Relaxed structures from a DFT study of Cl substituting for Al at the Σ5 (210)[001] symmetric tilt grain boundary in L12 Al3Sc

They can include metastable forms and reference structures, such as a clean host or a free molecule. Learned potentials proposed many of the starting structures, and made any amorphous part.

A slab (Al125ClSc42), relaxed in r2SCAN with the first 24 atoms held:
168
Lattice="12.2598 0 0 0 9.1379 0 0 0 38.92" pbc="T T F"
Al 0.001 6.84 17.536
Al 4.088 6.84 17.536
Al 8.174 6.84 17.536
Al 2.044 8.568 18.208
Al 6.131 8.568 18.208
Al 10.217 8.568 18.208
Sc 0.001 3.914 18.576
Sc 4.088 3.914 18.576
Sc 8.174 3.914 18.576
Al 2.044 6.105 19.265
Al 6.131 6.105 19.265
Al 10.217 6.105 19.265
Al 2.044 1.536 19.653
Al 6.131 1.536 19.653
Al 10.217 1.536 19.653
Sc 0.001 8.483 20.342
Sc 4.088 8.483 20.342
Sc 8.174 8.483 20.342
Al 2.044 3.999 20.71
Al 6.131 3.999 20.71
Al 10.217 3.999 20.71
Al 0.001 2.271 21.382
Al 4.088 2.271 21.382
Al 8.174 2.271 21.382
Cl 2.041 0.088 5.282
Al 6.131 7.714 6.482
Al 10.203 7.714 6.481
Al 2.038 7.464 6.738
Sc 0.039 0.452 7.261
Sc 4.04 0.452 7.261
Sc 8.169 0.46 7.269
Al 2.038 4.97 7.441
Al 6.138 5.109 7.463
Al 10.198 5.108 7.462
Al 8.169 6.804 8.111
Al 12.188 6.778 8.149
Al 4.151 6.78 8.151
Al 2.041 2.301 8.348
Al 6.123 2.288 8.257
Al 10.22 2.288 8.258
Al 6.131 8.648 9.112
Al 10.209 8.648 9.112
Sc 4.103 4.114 9.249
Sc 8.17 4.112 9.228
Sc 12.237 4.114 9.248
Al 2.04 8.706 9.173
Al 8.17 1.369 10.034
Al 4.103 1.373 10.053
Al 12.239 1.373 10.053
Al 2.04 5.973 10.069
Al 6.14 5.957 10.127
Al 10.2 5.956 10.127
Al 2.041 3.195 11.02
Al 6.135 3.192 11.018
Al 10.206 3.192 11.018
Sc 4.087 7.787 11.016
Sc 8.171 7.786 11.02
Sc 12.253 7.787 11.016
Al 2.041 0.481 11.915
Al 6.128 0.472 11.91
Al 10.215 0.472 11.909
Al 4.089 5.048 11.946
Al 12.252 5.048 11.946
Al 8.171 5.042 11.951
Sc 4.087 2.305 12.843
Sc 8.171 2.292 12.837
Sc 12.255 2.305 12.843
Al 2.042 6.871 12.85
Al 6.131 6.864 12.858
Al 10.212 6.864 12.858
Al 2.042 4.128 13.803
Al 6.131 4.128 13.8
Al 10.212 4.128 13.8
Al 4.085 8.698 13.766
Al 8.171 8.693 13.767
Al 12.257 8.698 13.765
Al 2.041 1.372 14.646
Al 6.128 1.369 14.647
Al 10.214 1.369 14.647
Sc 0 5.965 14.714
Sc 4.083 5.965 14.714
Sc 8.172 5.965 14.723
Al 4.087 3.234 15.621
Al 8.173 3.232 15.62
Al 12.258 3.234 15.621
Al 2.041 7.783 15.585
Al 6.126 7.78 15.586
Al 10.216 7.781 15.586
Sc -0.001 0.469 16.506
Sc 4.087 0.468 16.506
Sc 8.173 0.466 16.506
Al 2.043 5.039 16.595
Al 6.129 5.037 16.595
Al 10.217 5.037 16.595
Al 2.044 2.372 17.192
Al 6.131 2.37 17.192
Al 10.217 2.37 17.192
Al 2.043 6.943 21.721
Al 6.131 6.945 21.727
Al 10.215 6.945 21.727
Al 2.043 0.473 22.321
Al 6.13 0.473 22.325
Al 10.214 0.473 22.325
Sc 4.088 5.042 22.403
Sc 8.173 5.041 22.41
Sc 12.258 5.043 22.404
Al 2.041 3.215 23.33
Al 6.126 3.216 23.332
Al 10.214 3.216 23.332
Al 0.001 7.806 23.3
Al 4.083 7.806 23.3
Al 8.172 7.808 23.302
Sc -0.001 1.399 24.201
Sc 4.082 1.399 24.2
Sc 8.171 1.4 24.206
Al 2.041 5.943 24.263
Al 6.128 5.946 24.275
Al 10.214 5.946 24.275
Al 4.084 4.132 25.144
Al 12.257 4.132 25.144
Al 2.041 8.706 25.138
Al 6.126 8.705 25.128
Al 10.217 8.706 25.129
Al 8.17 4.136 25.154
Al 2.041 2.293 26.059
Al 6.124 2.303 26.064
Al 10.217 2.303 26.065
Sc 0.001 6.876 26.071
Sc 4.08 6.876 26.071
Sc 8.171 6.879 26.082
Al 0.001 0.48 26.983
Al 4.079 0.481 26.983
Al 8.17 0.485 26.977
Al 2.041 5.045 26.985
Al 6.123 5.062 27.023
Al 10.219 5.061 27.023
Sc 0.003 3.228 27.884
Sc 4.076 3.227 27.884
Sc 8.169 3.228 27.898
Al 2.041 7.772 27.91
Al 6.116 7.785 27.91
Al 10.227 7.786 27.911
Al 2.041 1.408 28.833
Al 6.114 1.405 28.801
Al 10.226 1.405 28.802
Al 0.006 5.957 28.861
Al 4.076 5.957 28.86
Al 8.17 5.959 28.87
Sc 0.049 8.69 29.733
Sc 4.032 8.693 29.73
Sc 8.17 8.71 29.691
Al 6.124 4.101 29.78
Al 10.214 4.099 29.78
Al 2.039 4.162 29.756
Al 6.103 6.896 30.633
Al 10.238 6.897 30.633
Al 0.009 2.276 30.779
Al 4.071 2.276 30.777
Al 8.171 2.252 30.82
Al 6.097 0.586 31.445
Al 10.241 0.585 31.446
Al 2.041 0.625 31.531
Sc 4.082 5.077 31.605
Sc 8.17 5.054 31.621
Sc 12.255 5.075 31.606
Al 2.04 3.237 32.372
Al 6.115 3.183 32.41
Al 10.223 3.181 32.413
